Relaxed structures from a DFT study of these cases:
- N in place of one Si atom in the top plane of the Mo/Si-terminated tetragonal MoSi2(110) surface
- N in place of one Si atom 2.3 Å below the Mo/Si-terminated tetragonal MoSi2(110) surface
- N in place of one Si atom 4.5 Å below the Mo/Si-terminated tetragonal MoSi2(110) surface

They can include metastable forms, forms that only their symmetry keeps from distorting, and reference structures, such as a clean host or a free molecule. Many lattices were held, and may come from another functional. Learned potentials proposed many of the starting structures, and made any amorphous part.

A slab (18 Mo, 1 N and 35 Si atoms), relaxed in rev-vdW-DF2 with the first 18 atoms held:
54
Lattice="7.8727 0 0 -3.9298 6.8142 0 0 0 24.9" pbc="T T F"
Si -0.647 1.121 5.5
Mo 1.969 1.136 5.5
Si 4.585 1.15 5.5
Mo -1.965 3.407 5.5
Si 0.651 3.421 5.5
Si 3.292 3.393 5.5
Si -3.283 5.693 5.5
Si -0.642 5.664 5.5
Mo 1.974 5.678 5.5
Mo 0 0 7.773
Si 2.616 0.014 7.773
Si -1.318 2.286 7.773
Si 1.322 2.257 7.773
Mo 3.938 2.271 7.773
Si -2.612 4.529 7.773
Mo 0.004 4.543 7.773
Si 2.62 4.557 7.773
Si 1.327 6.8 7.773
Si -0.649 1.125 10.05
Mo 1.969 1.136 10.037
Si 4.587 1.147 10.049
Mo -1.965 3.407 10.038
Si 0.653 3.419 10.049
Si 3.289 3.398 10.049
Si -3.279 5.686 10.048
Si -0.645 5.669 10.049
Mo 1.974 5.679 10.037
Si 2.619 0.004 12.323
Si -1.316 2.281 12.332
Si 1.321 2.268 12.314
Mo 3.943 2.274 12.304
Si -2.614 4.532 12.335
Mo -0.001 4.54 12.304
Si 2.628 4.55 12.323
Mo -3.926 6.808 12.307
Si 1.318 6.807 12.314
Mo 1.981 1.155 14.546
Mo 1.951 5.679 14.546
Si -0.634 1.102 14.562
Si 4.589 1.132 14.603
Mo -1.961 3.399 14.576
Si 0.663 3.41 14.604
Si 3.283 3.429 14.618
Si -3.277 5.682 14.637
Si -0.669 5.69 14.618
Mo 4.034 2.357 16.729
Mo -0.119 4.502 16.729
Si 6.699 2.012 16.796
Mo -3.919 6.797 16.762
Si 2.598 0.076 16.908
Si 1.422 2.268 16.855
Si 2.579 4.602 16.907
Si 1.266 6.716 16.856
N -2.027 3.522 16.959

A slab (18 Mo, 1 N and 35 Si atoms), relaxed in rev-vdW-DF2 with the first 18 atoms held:
54
Lattice="7.8727 0 0 -3.9298 6.8142 0 0 0 24.9" pbc="T T F"
Si -0.647 1.121 5.5
Mo 1.969 1.136 5.5
Si 4.585 1.15 5.5
Mo -1.965 3.407 5.5
Si 0.651 3.421 5.5
Si 3.292 3.393 5.5
Si -3.283 5.693 5.5
Si -0.642 5.664 5.5
Mo 1.974 5.678 5.5
Mo 0 0 7.773
Si 2.616 0.014 7.773
Si -1.318 2.286 7.773
Si 1.322 2.257 7.773
Mo 3.938 2.271 7.773
Si -2.612 4.529 7.773
Mo 0.004 4.543 7.773
Si 2.62 4.557 7.773
Si 1.327 6.8 7.773
Mo 1.965 1.136 10.031
Mo -1.963 3.405 10.032
Si -3.281 5.689 10.05
Mo 1.975 5.681 10.033
Si 4.587 1.147 10.054
Si 7.223 1.126 10.053
Si 0.654 3.418 10.05
Si 3.289 3.397 10.054
Si -0.643 5.669 10.052
Si 2.615 0.01 12.321
Si -1.312 2.275 12.34
Si 1.321 2.267 12.318
Mo 3.929 2.268 12.299
Si 5.259 4.529 12.305
Mo 0.014 4.552 12.301
Si 2.628 4.551 12.334
Si 1.324 6.805 12.326
Mo 3.947 6.803 12.306
Mo 5.93 3.366 14.502
Si -0.635 1.118 14.636
Mo 1.97 1.155 14.554
Si 4.603 1.165 14.612
Si 0.641 3.417 14.622
Si 3.298 3.423 14.637
Si 4.609 5.644 14.596
Si -0.661 5.663 14.588
Mo 1.958 5.681 14.58
Si 2.827 0.21 16.774
Mo 3.913 2.349 16.774
Si 6.509 2.314 16.828
Mo -0.161 4.633 16.78
Mo -3.728 6.646 16.78
Si 5.37 0.008 16.879
Si 1.249 2.303 16.858
Si 2.495 4.536 16.928
N -2.029 5.681 17.409

A slab (18 Mo, 1 N and 35 Si atoms), relaxed in rev-vdW-DF2 with the first 18 atoms held:
54
Lattice="7.8727 0 0 -3.9298 6.8142 0 0 0 24.9" pbc="T T F"
Si -0.647 1.121 5.5
Mo 1.969 1.136 5.5
Si 4.585 1.15 5.5
Mo -1.965 3.407 5.5
Si 0.651 3.421 5.5
Si 3.292 3.393 5.5
Si -3.283 5.693 5.5
Si -0.642 5.664 5.5
Mo 1.974 5.678 5.5
Mo 0 0 7.773
Si 2.616 0.014 7.773
Si -1.318 2.286 7.773
Si 1.322 2.257 7.773
Mo 3.938 2.271 7.773
Si -2.612 4.529 7.773
Mo 0.004 4.543 7.773
Si 2.62 4.557 7.773
Si 1.327 6.8 7.773
Mo 1.972 1.131 10.04
Si 7.22 1.123 10.043
Mo -1.955 3.411 10.037
Si 0.653 3.417 10.043
Si 3.294 3.399 10.043
Mo 1.965 5.672 10.037
Si 4.585 1.144 10.05
Si -3.278 5.69 10.05
Si -0.646 5.67 10.058
Mo -0.004 0.009 12.285
Si 5.243 0.005 12.321
Si 1.334 2.236 12.279
Mo 3.933 2.279 12.285
Si 6.549 2.266 12.307
Si -2.622 4.55 12.321
Si 2.64 4.552 12.307
Mo 0.001 4.548 12.364
Si -1.303 6.81 12.409
Si 0.755 3.241 14.485
Mo 5.897 3.398 14.525
N -0.196 4.89 14.515
Mo 1.987 5.683 14.525
Si 4.548 1.123 14.616
Si 7.18 1.11 14.609
Mo 1.954 1.161 14.596
Si 3.325 3.426 14.609
Si -3.242 5.712 14.616
Mo -0.05 4.637 16.424
Mo 7.828 0.027 16.757
Mo 3.937 2.324 16.757
Si 5.234 0.004 16.854
Si 2.563 0.105 16.933
Si 1.289 2.314 16.9
Si -1.328 2.381 16.863
Si -2.616 4.557 16.854
Si 2.542 4.613 16.863

A slab (18 Mo, 1 N and 35 Si atoms), relaxed in rev-vdW-DF2 with the first 18 atoms held:
54
Lattice="7.8727 0 0 -3.9298 6.8142 0 0 0 24.9" pbc="T T F"
Si -0.647 1.121 5.5
Mo 1.969 1.136 5.5
Si 4.585 1.15 5.5
Mo -1.965 3.407 5.5
Si 0.651 3.421 5.5
Si 3.292 3.393 5.5
Si -3.283 5.693 5.5
Si -0.642 5.664 5.5
Mo 1.974 5.678 5.5
Mo 0 0 7.773
Si 2.616 0.014 7.773
Si -1.318 2.286 7.773
Si 1.322 2.257 7.773
Mo 3.938 2.271 7.773
Si -2.612 4.529 7.773
Mo 0.004 4.543 7.773
Si 2.62 4.557 7.773
Si 1.327 6.8 7.773
Mo 1.951 1.139 10.021
Si 7.211 1.138 10.039
Mo -1.959 3.425 10.021
Si 0.645 3.404 10.035
Si 3.29 3.397 10.015
Si -3.265 5.69 10.035
Si -0.65 5.686 10.039
Si 4.599 1.126 10.136
Mo 1.97 5.685 10.056
Si 2.715 0.036 12.294
Si 1.28 2.243 12.296
Si 6.486 2.211 12.294
Mo 3.91 2.321 12.284
Si 2.696 4.427 12.291
Si -2.578 4.559 12.296
Mo 0.028 4.555 12.283
N 1.776 6.021 12.292
Mo 3.92 6.799 12.283
Mo 1.948 1.138 14.533
Si 4.592 1.138 14.484
Mo -1.956 3.427 14.533
Mo 1.967 5.69 14.484
Si 7.215 1.128 14.569
Si 0.646 3.411 14.573
Si 3.295 3.388 14.582
Si -3.272 5.692 14.574
Si -0.642 5.677 14.569
Mo 3.947 2.257 16.704
Mo 0.026 4.55 16.716
Mo 3.926 6.799 16.716
Si 2.603 0.026 16.814
Si 1.336 2.228 16.835
Si -1.321 2.303 16.814
Si -2.593 4.503 16.835
Si 2.618 4.562 16.807
Si 1.334 6.787 16.778
